Relaxed surfaces of MgBe4Te5 (P3m1)

Miller indices refer to the conventional cell with roughly a = 4.0 Å, c = 34.1 Å. A slab's termination, or an adsorbate's site, needn't be the most stable one. Unless it was free, the lattice is the bulk crystal's, which may come from another functional.

A (11-20) slab (48 Be, 12 Mg and 60 Te atoms), relaxed in r2SCAN+rVV10:
120
Lattice="7.0337 0 0 0 34.1505 0 0 0 24.4723" pbc="T T F"
Te 2.535 5.927 6.395
Te 2.562 32.817 6.411
Te 6.977 2.785 7.008
Mg 0.369 0.082 7.081
Mg 0.341 7.334 7.103
Te 6.955 10.045 7.072
Te 2.37 13.275 7.19
Te 6.985 16.555 7.205
Te 2.371 19.847 7.208
Te 6.993 23.143 7.208
Te 2.392 26.415 7.182
Te 7.015 29.684 7.155
Be 2.016 3.864 7.482
Be 2.059 30.779 7.547
Be 1.966 11.023 7.751
Be 0.332 14.304 7.795
Be 1.986 17.598 7.804
Be 0.34 20.895 7.806
Be 1.999 24.177 7.798
Be 0.361 27.452 7.78
Mg 3.453 7.078 8.738
Mg 3.454 34.068 8.719
Te 5.921 5.98 8.939
Te 5.925 32.976 8.963
Te 3.478 2.757 9.097
Be 5.868 3.509 9.077
Te 3.507 9.893 9.204
Be 5.864 10.732 9.163
Be 3.473 14.056 9.219
Be 5.884 17.355 9.228
Be 3.476 20.654 9.23
Be 5.89 23.961 9.228
Be 3.481 27.27 9.19
Te 3.534 29.751 9.188
Be 5.9 30.523 9.154
Te 5.811 13.216 9.255
Te 3.542 16.526 9.27
Te 5.817 19.826 9.273
Te 3.551 23.124 9.275
Te 5.826 26.433 9.27
Te 2.415 6.002 11.052
Te 2.421 33.019 11.054
Mg 6.99 0.012 11.189
Te 6.98 2.801 11.207
Be 2.314 3.556 11.19
Mg 6.979 7.138 11.184
Te 7.006 9.932 11.216
Be 2.32 10.733 11.245
Te 2.32 13.212 11.234
Te 0.003 16.518 11.243
Te 2.319 19.83 11.246
Te 0.012 23.143 11.246
Te 2.332 26.46 11.231
Te 7.033 29.77 11.236
Be 2.351 30.571 11.213
Be 7.016 14.042 11.258
Be 2.337 17.357 11.264
Be 7.022 20.67 11.263
Be 2.346 23.983 11.259
Be 7.026 27.293 11.262
Be 5.837 10.733 13.227
Te 5.837 13.212 13.238
Be 3.499 14.042 13.214
Te 3.52 16.518 13.229
Be 5.854 17.357 13.209
Te 5.836 19.83 13.226
Be 3.505 20.67 13.209
Te 3.529 23.143 13.226
Be 5.863 23.983 13.213
Te 5.849 26.46 13.241
Be 3.51 27.293 13.21
Te 3.516 29.77 13.236
Mg 3.473 0.012 13.284
Te 3.463 2.801 13.265
Be 5.831 3.556 13.282
Mg 3.462 7.138 13.288
Te 3.489 9.932 13.257
Be 5.867 30.571 13.259
Te 5.932 6.002 13.421
Te 5.938 33.019 13.418
Te 2.294 13.216 15.217
Te 0.025 16.526 15.202
Be 2.367 17.355 15.244
Te 2.301 19.826 15.199
Be 6.993 20.654 15.243
Te 0.034 23.124 15.197
Be 2.373 23.961 15.244
Te 2.309 26.433 15.202
Te 7.024 9.893 15.268
Be 2.347 10.732 15.309
Be 6.99 14.056 15.253
Be 6.998 27.27 15.282
Te 0.017 29.751 15.284
Be 2.383 30.523 15.318
Te 6.994 2.757 15.375
Be 2.352 3.509 15.396
Te 2.404 5.98 15.534
Te 2.408 32.976 15.51
Mg 6.969 7.078 15.734
Mg 6.971 34.068 15.753
Be 5.483 11.023 16.721
Be 3.849 14.304 16.677
Be 5.502 17.598 16.668
Be 3.856 20.895 16.667
Be 5.516 24.177 16.674
Be 3.878 27.452 16.692
Be 5.575 30.779 16.925
Be 5.533 3.864 16.991
Te 5.887 13.275 17.282
Te 3.469 16.555 17.268
Te 5.888 19.847 17.264
Te 3.476 23.143 17.264
Te 5.909 26.415 17.291
Te 3.498 29.684 17.318
Mg 3.886 0.082 17.391
Mg 3.858 7.334 17.369
Te 3.438 10.045 17.401
Te 3.46 2.785 17.464
Te 6.052 5.927 18.077
Te 6.079 32.817 18.062

A (10-10) slab (24 Be, 6 Mg and 30 Te atoms), relaxed in r2SCAN+rVV10 with the first 20 atoms held:
60
Lattice="4.0609 0 0 0 34.1505 0 0 0 22.526" pbc="T T F"
Mg 2.03 0.011 10.677
Te 2.03 2.797 10.677
Mg 2.03 7.314 10.677
Te 2.03 10.098 10.677
Be 2.03 14.17 10.677
Te 2.03 16.62 10.677
Be 2.03 20.686 10.677
Te 2.03 23.136 10.677
Be 2.03 27.201 10.677
Te 2.03 29.651 10.677
Be 0 3.596 11.849
Te 0 6.03 11.849
Be 0 10.909 11.849
Te 0 13.362 11.849
Be 0 17.428 11.849
Te 0 19.878 11.849
Be 0 23.943 11.849
Te 0 26.393 11.849
Be 0 30.447 11.849
Te 0 32.879 11.849
Te 0 2.974 7.036
Te 0 10.297 7.038
Te 0 16.691 7.133
Te 0 23.202 7.135
Te 0 29.705 7.131
Mg 0 0.331 7.359
Mg 0 7.654 7.365
Be 0 14.483 7.787
Be 0 20.993 7.782
Be 0 27.499 7.782
Te 2.03 6.103 8.138
Te 2.03 32.931 8.126
Be 2.03 3.551 8.277
Be 2.03 10.839 8.301
Be 2.03 17.364 8.328
Te 2.03 19.855 8.348
Be 2.03 23.876 8.33
Te 2.03 26.365 8.348
Be 2.03 30.408 8.306
Te 2.03 13.347 8.359
Te 0 2.73 14.199
Te 0 9.912 14.169
Be 0 14.054 14.202
Te 0 16.564 14.185
Be 0 20.623 14.196
Te 0 23.126 14.186
Be 0 27.2 14.192
Te 0 29.725 14.204
Mg 0 6.949 14.48
Mg 0 33.908 14.457
Be 2.03 11.096 14.719
Be 2.03 17.713 14.744
Be 2.03 24.283 14.735
Be 2.03 3.904 14.882
Be 2.03 30.883 14.881
Te 2.03 13.32 15.361
Te 2.03 19.931 15.38
Te 2.03 26.501 15.373
Te 2.03 5.944 15.985
Te 2.03 32.923 15.976

A (21-30) slab (64 Be, 16 Mg and 80 Te atoms), relaxed in r2SCAN+rVV10 with the first 60 atoms held:
160
Lattice="10.7442 0 0 0 34.1505 0 0 0 24.0678" pbc="T T F"
Be 5.372 3.596 10.262
Te 5.372 6.03 10.262
Be 5.372 10.909 10.262
Te 5.372 13.362 10.262
Be 5.372 17.428 10.262
Te 5.372 19.878 10.262
Be 5.372 23.943 10.262
Te 5.372 26.393 10.262
Be 5.372 30.447 10.262
Te 5.372 32.879 10.262
Mg 9.977 0.011 11.148
Te 9.977 2.797 11.148
Mg 9.977 7.314 11.148
Te 9.977 10.098 11.148
Be 9.977 14.17 11.148
Te 9.977 16.62 11.148
Be 9.977 20.686 11.148
Te 9.977 23.136 11.148
Be 9.977 27.201 11.148
Te 9.977 29.651 11.148
Be 1.535 3.596 11.591
Te 1.535 6.03 11.591
Be 1.535 10.909 11.591
Te 1.535 13.362 11.591
Be 1.535 17.428 11.591
Te 1.535 19.878 11.591
Be 1.535 23.943 11.591
Te 1.535 26.393 11.591
Be 1.535 30.447 11.591
Te 1.535 32.879 11.591
Mg 6.14 0.011 12.477
Te 6.14 2.797 12.477
Mg 6.14 7.314 12.477
Te 6.14 10.098 12.477
Be 6.14 14.17 12.477
Te 6.14 16.62 12.477
Be 6.14 20.686 12.477
Te 6.14 23.136 12.477
Be 6.14 27.201 12.477
Te 6.14 29.651 12.477
Be 8.442 3.596 12.92
Te 8.442 6.03 12.92
Be 8.442 10.909 12.92
Te 8.442 13.362 12.92
Be 8.442 17.428 12.92
Te 8.442 19.878 12.92
Be 8.442 23.943 12.92
Te 8.442 26.393 12.92
Be 8.442 30.447 12.92
Te 8.442 32.879 12.92
Mg 2.302 0.011 13.806
Te 2.302 2.797 13.806
Mg 2.302 7.314 13.806
Te 2.302 10.098 13.806
Be 2.302 14.17 13.806
Te 2.302 16.62 13.806
Be 2.302 20.686 13.806
Te 2.302 23.136 13.806
Be 2.302 27.201 13.806
Te 2.302 29.651 13.806
Te 2.629 5.995 7.045
Te 10.699 2.861 7.07
Te 10.672 10.122 7.094
Te 2.634 32.872 7.052
Mg 0.341 7.423 7.245
Te 10.676 16.63 7.176
Te 10.674 23.171 7.17
Te 10.707 29.708 7.168
Mg 0.362 0.169 7.25
Te 2.342 13.341 7.619
Te 2.345 19.895 7.605
Te 2.355 26.419 7.6
Be 0.242 14.399 7.823
Be 0.243 20.944 7.818
Be 0.261 27.48 7.821
Be 1.904 3.903 7.948
Be 1.919 30.791 7.973
Be 1.815 11.097 8.125
Be 1.826 17.66 8.127
Be 1.83 24.188 8.127
Te 6.828 2.914 8.397
Te 6.813 10.191 8.405
Te 6.852 16.668 8.457
Te 6.852 23.2 8.454
Te 6.868 29.725 8.454
Mg 6.957 0.248 8.689
Te 9.238 6.067 8.688
Mg 6.975 7.521 8.682
Te 9.233 32.967 8.671
Be 9.151 3.52 8.885
Be 9.131 10.772 8.915
Be 9.141 17.36 8.948
Be 9.143 23.891 8.949
Be 9.159 30.457 8.924
Te 9.192 13.294 8.959
Be 7.103 14.445 9.043
Te 9.189 19.845 8.958
Te 9.198 26.375 8.951
Be 7.094 20.982 9.051
Be 7.099 27.506 9.056
Mg 3.011 7.14 9.536
Mg 3.016 34.031 9.546
Te 3.052 2.775 9.787
Be 3.048 14.146 9.808
Be 3.048 20.671 9.81
Be 3.046 27.215 9.8
Te 3.071 29.695 9.819
Te 3.071 10.001 9.855
Te 3.083 16.605 9.868
Te 3.083 23.127 9.868
Te 4.592 13.329 14.203
Te 4.593 19.869 14.203
Te 4.595 26.396 14.207
Be 4.649 3.581 14.311
Be 4.643 10.854 14.296
Be 4.63 17.41 14.262
Be 4.627 23.939 14.258
Be 4.631 30.48 14.271
Te 4.654 6.066 14.407
Te 4.654 32.947 14.413
Be 0.534 11.154 15.016
Be 0.58 17.72 15.019
Be 0.58 24.254 15.011
Be 0.602 3.969 15.097
Te 9.212 9.928 15.111
Be 9.277 14.092 15.119
Te 9.232 16.58 15.11
Be 9.28 20.628 15.118
Te 9.233 23.112 15.109
Be 9.279 27.208 15.12
Te 9.236 29.736 15.149
Be 0.639 30.869 15.085
Te 9.212 2.781 15.17
Mg 9.276 6.954 15.442
Mg 9.276 33.902 15.43
Te 0.812 13.379 15.599
Te 0.825 19.938 15.614
Te 0.817 26.474 15.608
Be 5.855 14.382 15.94
Be 5.851 20.933 15.941
Be 5.862 27.47 15.939
Te 1.029 6.076 15.995
Te 1.02 32.978 15.998
Be 7.435 11.098 16.241
Be 7.435 17.679 16.25
Be 7.439 24.223 16.245
Be 7.446 3.92 16.446
Be 7.453 30.826 16.426
Mg 5.764 0.143 16.479
Te 5.323 2.846 16.545
Mg 5.759 7.4 16.479
Te 5.309 10.113 16.532
Te 5.338 16.621 16.461
Te 5.337 23.169 16.462
Te 5.353 29.7 16.466
Te 7.751 13.339 16.878
Te 7.747 19.908 16.896
Te 7.758 26.451 16.893
Te 7.786 32.88 17.548
Te 7.779 5.985 17.561

A (11-21) slab (48 Be, 12 Mg and 60 Te atoms), relaxed in r2SCAN+rVV10 with the first 44 atoms held:
120
Lattice="7.0337 0 0 3.5169 34.2108 0 0 0 26.316" pbc="T T F"
Te 2.345 5.778 10.972
Mg 7.034 7.06 11.049
Te 7.034 9.839 11.214
Be 2.345 10.649 11.262
Te 2.345 13.097 11.407
Be 7.034 13.904 11.455
Te 7.034 16.349 11.601
Be 2.345 17.156 11.649
Te 2.345 19.602 11.794
Be 7.034 20.408 11.842
Te 7.034 22.854 11.988
Be 9.378 23.66 12.035
Te 9.378 26.106 12.181
Be 7.034 26.912 12.229
Te 7.034 29.357 12.374
Be 9.378 30.152 12.421
Te 9.378 32.58 12.566
Mg 7.034 33.86 12.642
Te 3.517 2.43 12.807
Be 5.861 3.228 12.855
Te 5.861 5.658 12.999
Mg 3.517 6.939 13.075
Te 3.517 9.719 13.241
Be 5.861 10.529 13.289
Te 5.861 12.976 13.434
Be 3.517 13.783 13.482
Te 3.517 16.229 13.628
Be 5.861 17.035 13.676
Te 5.861 19.481 13.821
Be 3.517 20.288 13.869
Te 3.517 22.733 14.014
Be 5.861 23.54 14.062
Te 5.861 25.985 14.208
Be 3.517 26.791 14.256
Te 3.517 29.237 14.401
Be 5.861 30.031 14.448
Te 5.861 32.46 14.593
Mg 3.517 33.74 14.669
Te 7.034 2.31 14.834
Be 2.345 3.108 14.882
Te 2.345 5.537 15.026
Mg 7.034 6.819 15.102
Te 7.034 9.598 15.268
Be 2.345 10.408 15.316
Te 7.01 9.869 7.216
Te 2.38 13.299 7.381
Te 6.989 16.593 7.555
Te 2.388 19.861 7.749
Be 1.868 11.011 7.816
Te 6.99 23.128 7.945
Te 9.562 32.863 7.891
Be 7.387 14.305 8.019
Te 9.427 26.387 8.135
Be 1.991 17.579 8.211
Te 7.007 29.65 8.322
Be 7.385 20.848 8.406
Mg 3.838 0.048 8.588
Te 6.078 5.945 8.583
Be 9.029 24.112 8.602
Te 3.45 2.753 8.687
Be 7.393 27.38 8.792
Be 9.071 30.727 8.812
Mg 3.724 7.17 9.035
Be 5.934 10.7 9.129
Te 3.552 9.925 9.234
Be 5.519 3.787 9.301
Te 5.837 13.175 9.441
Be 3.501 13.985 9.415
Te 3.548 16.447 9.626
Be 5.888 17.256 9.618
Te 5.829 19.71 9.819
Be 3.489 20.519 9.817
Te 3.551 22.97 10.012
Be 5.888 23.789 10.014
Te 5.823 26.245 10.201
Be 3.481 27.082 10.199
Mg 10.432 33.873 10.323
Te 3.534 29.561 10.352
Be 5.901 30.345 10.377
Te 5.903 32.813 10.373
Te 7.004 2.502 10.777
Be 2.334 3.321 10.783
Te 2.297 12.844 15.422
Be 6.977 13.629 15.513
Te 7.061 16.087 15.614
Be 2.373 16.895 15.696
Te 2.309 19.352 15.8
Be 7.001 20.155 15.888
Te 7.07 22.611 15.992
Be 9.409 23.42 16.082
Te 9.342 25.883 16.195
Be 6.998 26.7 16.287
Te 7.062 29.188 16.44
Be 9.436 29.945 16.499
Te 3.553 2.069 16.842
Be 5.423 10.48 16.807
Te 9.432 32.416 16.816
Be 5.861 2.989 16.872
Be 3.844 13.791 16.969
Mg 6.905 33.395 16.964
Be 5.509 17.053 17.147
Te 5.837 5.44 17.246
Be 3.863 20.313 17.335
Mg 3.322 6.64 17.384
Te 3.377 9.438 17.366
Te 5.865 12.697 17.493
Be 5.516 23.569 17.527
Te 3.467 16 17.688
Be 3.878 26.828 17.727
Te 5.903 19.259 17.875
Te 3.473 22.521 18.066
Be 5.585 30.12 18.119
Te 5.914 25.774 18.265
Be 2.232 3.045 18.55
Te 3.503 29.035 18.475
Mg 3.834 33.431 18.833
Te 7.062 2.023 18.911
Te 6.116 32.133 19.326
Mg 7.1 4.758 19.484
Te 2.696 5.045 19.732
